Relaxed point defects in CoFe5N6 (C2)

Each is one defect in a periodic cell, named by the atoms that it adds and removes. Nearby atoms may have rearranged, and its site needn't be the most stable one. Unless it was free, the lattice is the bulk crystal's, which may come from another functional.

Cu in place of one Co atom (Co7CuFe40N48, net moment 3.3 μB), relaxed in r2SCAN:
96
Lattice="1.9171 8.7835 -5.9519 -3.8341 0 11.9037 11.7435 0 -5.8723" pbc="T T T"
N 11.219 7.696 -9.358
Fe 12.702 4.412 -8.859
Fe 10.748 6.592 -7.865
N 7.314 7.693 -7.389
Fe 8.8 4.38 -6.886
Fe 8.794 8.777 -6.885
N 10.28 3.288 -6.365
N 10.271 7.674 -6.369
Co 6.841 6.584 -5.909
N 3.456 7.611 -5.46
N 8.312 5.475 -5.414
Fe 9.793 2.177 -4.887
Fe 9.784 6.582 -4.888
Fe 4.879 8.768 -4.932
N 6.355 3.294 -4.434
N 11.263 5.497 -4.39
N 6.365 7.688 -4.428
N 11.22 1.166 -4.348
Fe 2.915 6.578 -3.965
Fe 7.834 4.386 -3.927
N 9.309 3.299 -3.398
N 4.397 5.483 -3.437
N 9.313 7.691 -3.39
Fe 10.779 0.02 -2.892
Fe 5.872 2.208 -2.936
Fe 5.872 6.595 -2.936
N 2.434 3.299 -2.474
N 2.43 7.691 -2.482
N 7.35 1.104 -2.428
N 7.347 5.483 -2.435
Fe 3.914 0.002 -1.945
Fe 8.829 2.2 -1.903
Fe 3.909 4.386 -1.945
Fe 8.829 6.578 -1.907
N 0.48 5.497 -1.482
N 5.388 3.294 -1.438
N 5.378 7.688 -1.444
Fe 1.951 2.177 -0.986
Fe 1.96 6.582 -0.984
Fe 6.867 4.382 -0.939
Fe 6.865 8.768 -0.94
N 3.441 1.08 -0.462
N 3.432 5.475 -0.459
N 8.35 3.286 -0.415
N 8.288 7.611 -0.412
Co 4.906 2.189 0.04
Co 0 4.389 0
Co 4.903 6.584 0.036
Co 0 8.778 0
N 6.384 1.088 0.54
N 1.463 3.288 0.493
N 6.373 5.48 0.537
N 1.472 7.674 0.497
Fe 2.944 4.38 1.014
Fe 7.857 6.59 1.038
Fe 2.949 8.777 1.013
Fe 7.862 2.19 1.054
N 9.349 1.106 1.549
N 4.429 3.299 1.517
N 9.345 5.494 1.544
N 4.43 7.693 1.516
Fe 5.917 0.003 2.035
Fe 0.995 2.208 1.991
Fe 5.904 4.399 2.023
Fe 0.996 6.592 1.993
N 2.473 1.104 2.501
N 7.387 3.311 2.541
N 2.479 5.498 2.509
Fe 3.955 2.208 3.016
Fe -0.958 4.412 2.987
Fe 3.955 6.606 3.016
N 5.436 1.104 3.53
N 0.523 3.311 3.49
N 5.431 5.498 3.523
N 0.525 7.696 3.486
Fe 1.993 0.003 3.996
Fe 6.915 2.208 4.04
Fe 2.006 4.399 4.009
N -1.44 1.106 4.482
N 3.481 3.299 4.514
N -1.435 5.494 4.487
Fe 0.048 2.19 4.977
Fe 0.052 6.59 4.994
N 1.525 1.088 5.491
N 1.536 5.48 5.494
Co 3.003 2.189 5.992
Co -1.917 4.393 5.952
Cu -1.917 8.778 5.952
N -0.44 3.286 6.447
N 4.468 1.08 6.494
Fe 1.042 4.382 6.971
Fe -0.92 2.2 7.935
Fe 3.995 0.002 7.977
N 0.56 1.104 8.46
Fe -2.87 0.02 8.923
N -3.311 1.166 10.38

Cu in place of one Fe atom (Co8CuFe39N48, net moment 5 μB), relaxed in r2SCAN:
96
Lattice="1.9171 8.7835 -5.9519 -3.8341 0 11.9037 11.7435 0 -5.8723" pbc="T T T"
N 11.162 7.628 -9.335
Fe 10.748 6.601 -7.881
N 7.311 7.692 -7.393
Fe 8.8 8.775 -6.893
N 10.266 3.293 -6.377
N 10.269 7.681 -6.377
Co 11.742 4.398 -5.884
Co 6.83 6.59 -5.912
N 8.301 5.483 -5.413
N 3.392 7.681 -5.447
Fe 9.788 2.196 -4.903
Fe 4.873 4.391 -4.929
Fe 9.781 6.583 -4.903
Fe 4.86 8.775 -4.931
N 6.354 3.299 -4.434
N 11.261 5.498 -4.399
N 6.35 7.692 -4.431
Fe 7.836 4.389 -3.922
Fe 2.913 6.601 -3.943
N 9.319 3.3 -3.4
N 4.403 5.492 -3.439
N 9.304 7.687 -3.4
Fe 0.959 4.417 -2.976
Fe 5.882 2.204 -2.936
Fe 5.879 6.6 -2.93
N 2.437 3.3 -2.469
N 2.499 7.628 -2.49
N 7.355 1.095 -2.427
N 7.358 5.493 -2.426
Fe 3.916 0.001 -1.95
Fe 8.852 2.184 -1.898
Fe 3.923 4.388 -1.944
Fe 8.834 6.592 -1.895
Fe 3.918 8.775 -1.95
N 0.482 5.501 -1.49
N 10.253 1.165 -1.36
N 5.4 3.29 -1.438
N 5.402 7.69 -1.433
Fe 1.959 2.187 -0.979
Fe 1.969 6.58 -0.982
Fe 6.888 4.374 -0.937
Fe 6.882 8.778 -0.927
N 3.439 1.084 -0.459
N 3.442 5.469 -0.452
N 8.361 3.283 -0.417
N 8.363 7.683 -0.402
Co 0.009 0.009 0.008
Co 4.913 2.187 0.04
Co 4.913 6.581 0.04
Co 9.817 0.009 0.072
N 6.387 1.084 0.539
N 1.465 3.283 0.497
N 6.384 5.469 0.532
N 1.464 7.683 0.482
Fe 2.939 4.374 1.017
Fe 2.945 8.778 1.006
Fe 7.867 2.187 1.059
Fe 7.857 6.58 1.062
N -0.426 1.165 1.44
N 4.426 3.29 1.517
N 4.424 7.69 1.512
N 9.343 1.104 1.565
N 9.344 5.501 1.569
Fe 5.91 0.001 2.03
Fe 0.974 2.184 1.978
Fe 5.904 4.388 2.023
Fe 0.992 6.592 1.975
Fe 5.908 8.775 2.029
N 2.471 1.095 2.507
N 7.39 3.3 2.548
N 2.468 5.493 2.506
Cu -0.959 0.019 2.976
Fe 3.944 2.204 3.016
Fe -0.959 4.401 2.976
Fe 3.947 6.6 3.01
N 5.431 1.103 3.524
N 0.508 3.3 3.48
N 5.424 5.492 3.519
N 0.522 7.687 3.48
Fe 6.912 2.199 4.04
Fe 1.991 4.389 4.001
N 3.473 3.299 4.513
N -1.434 5.498 4.479
Fe 0.039 2.196 4.983
Fe 4.954 4.391 5.009
Fe 0.045 6.583 4.982
N 1.518 1.087 5.482
N 1.525 5.483 5.492
Co 2.996 2.189 5.992
Co -1.916 4.398 5.964
N 4.474 1.087 6.502
N -0.44 3.293 6.457
Fe -0.92 2.199 7.944
N 0.561 1.103 8.459
Fe -2.876 0.009 8.928
N -3.351 1.104 10.419

Cu in place of one N atom (Co8CuFe40N47), relaxed in r2SCAN:
96
Lattice="1.9171 8.7835 -5.9519 -3.8341 0 11.9037 11.7435 0 -5.8723" pbc="T T T"
N 11.183 7.631 -9.34
Fe 12.56 8.554 -8.512
Fe 10.754 6.556 -7.808
N 7.319 7.698 -7.391
Fe 8.773 4.409 -6.883
Fe 8.794 8.78 -6.883
N 10.265 3.291 -6.379
N 10.259 7.665 -6.353
Co 6.809 6.611 -5.914
N 3.42 7.648 -5.463
N 8.274 5.513 -5.418
Fe 9.446 2.427 -4.967
Fe 9.78 6.563 -4.902
N 6.308 3.319 -4.434
N 6.338 7.709 -4.431
Fe 7.774 4.424 -3.953
Fe 2.892 6.594 -3.965
Fe 7.846 0.015 -3.915
N 9.261 3.356 -3.374
N 4.376 5.512 -3.437
N 9.303 7.678 -3.43
Fe 0.97 4.395 -2.965
Fe 5.863 2.218 -2.935
Fe 5.859 6.613 -2.94
N 2.447 3.296 -2.458
N 7.337 1.109 -2.427
N 7.33 5.499 -2.437
N 2.449 7.66 -2.449
Fe 3.93 0.004 -1.953
Fe 8.84 6.551 -1.955
Fe 8.819 2.197 -1.916
Fe 3.918 4.403 -1.943
N 0.485 5.458 -1.453
N 5.397 3.312 -1.441
N 10.304 5.456 -1.414
N 5.393 7.693 -1.44
N 10.277 1.131 -1.339
Fe 1.989 2.184 -0.959
Fe 6.877 4.391 -0.936
Fe 1.96 6.551 -0.949
Fe 6.876 8.768 -0.946
N 3.464 1.089 -0.46
N 3.462 5.489 -0.452
N 8.338 7.621 -0.464
N 8.349 3.284 -0.425
Co 9.934 8.503 -0.303
Co 4.934 2.201 0.034
Co 0.006 4.365 0.024
Co 4.93 6.595 0.047
Co -0.004 8.753 0.036
Co 9.824 4.373 0.076
N 6.392 1.089 0.541
N 1.537 3.327 0.475
N 6.399 5.487 0.542
N 1.49 7.667 0.51
Fe 2.947 0.008 1.008
Fe 3.015 4.413 1.045
Fe 2.963 8.779 1.019
Fe 7.868 2.192 1.06
Fe 7.886 6.572 1.066
Cu -0.45 1.055 1.437
N 4.484 3.31 1.518
N -0.473 5.495 1.476
N 4.457 7.707 1.522
N 9.343 1.106 1.566
N 9.344 5.48 1.561
Fe 5.909 0.004 2.022
Fe 5.939 4.409 2.034
Fe 1.007 6.583 1.984
Fe 1.332 2.461 2.092
N 2.528 1.093 2.522
N 2.502 5.527 2.518
N 7.402 3.295 2.557
Fe -0.946 8.762 2.939
Fe 3.992 2.235 3.023
Fe -0.951 4.398 2.953
Fe 3.98 6.619 3.017
N 5.446 1.104 3.524
N 0.519 3.341 3.526
N 5.44 5.497 3.53
N 0.55 7.689 3.464
Fe 1.995 0.005 4.011
Fe 6.927 2.19 4.049
Fe 2.018 4.434 4.017
N 3.477 3.32 4.511
Fe 0.023 6.577 4.938
Fe 0.039 2.197 4.989
N 1.517 1.092 5.497
N 1.507 5.505 5.49
Co 2.969 2.222 5.987
N 4.424 1.071 6.47
N -0.45 3.289 6.464
Fe 1.009 4.413 6.965
Fe -0.919 2.2 7.947
N 0.561 1.107 8.46
N -3.317 1.089 10.378
